Relaxed point defects in ScSbS3 (Pnma)

Each is one defect in a periodic cell, named by the atoms that it adds and removes. Nearby atoms may have rearranged, and its site needn't be the most stable one. Unless it was free, the lattice is the bulk crystal's, which may come from another functional.

One S vacancy (S35Sb12Sc12), relaxed in r2SCAN+rVV10:
59
Lattice="-9.3797 -3.7492 0 0 -11.2475 0 9.3797 -11.2475 13.0624" pbc="T T T"
S -3.157 -2.815 0.221
S -3.128 -10.305 0.253
S -3.124 -6.562 0.251
Sc -7.925 -14.058 0.405
Sc -7.897 -10.311 0.529
Sc -7.899 -6.56 0.528
S 0.124 -12.13 1.516
S 0.124 -8.487 1.509
S 0.069 -4.687 1.51
Sb -5.121 -12.365 1.996
Sb -5.117 -4.503 1.991
Sb -5.093 -8.434 2.082
S -6.59 -10.382 2.765
S -6.59 -6.484 2.763
S -1.941 -14.056 3.745
S -1.947 -10.31 3.748
S -1.941 -6.564 3.735
Sb -0.404 -15.935 4.473
Sb -0.417 -12.183 4.508
Sb -0.422 -8.435 4.527
S -4.698 -15.906 5.022
S -4.698 -12.216 5.023
S -4.684 -8.432 5.025
Sc -3.28 -17.791 5.996
Sc -3.278 -14.062 6.026
Sc -3.29 -10.324 6.002
S 1.498 -17.813 6.303
S 1.51 -14.058 6.285
S 1.496 -10.307 6.309
S -1.571 -15.938 6.741
S -1.582 -12.182 6.76
S -1.599 -8.433 6.761
Sc 3.205 -15.941 7.04
Sc 3.208 -12.172 7.041
Sc 3.208 -8.441 7.045
S 4.609 -17.809 8.022
S 4.613 -14.057 8.021
S 4.609 -10.311 8.042
Sb 0.343 -14.061 8.523
Sb 0.346 -17.809 8.558
Sb 0.349 -10.308 8.585
S 1.881 -19.68 9.314
S 1.874 -15.93 9.298
S 1.875 -12.191 9.301
S 6.625 -19.687 10.3
S 6.629 -15.941 10.285
S 6.637 -12.173 10.301
Sb 5.096 -14.056 10.984
Sb 5.096 -21.558 11.071
Sb 5.103 -17.81 11.071
S -0.035 -21.56 11.584
S -0.046 -17.799 11.595
S -0.052 -14.066 11.553
Sc 7.936 -19.675 12.581
Sc 7.946 -15.938 12.568
Sc 7.934 -12.188 12.594
S 3.165 -23.451 12.799
S 3.165 -19.682 12.847
S 3.165 -15.914 12.797
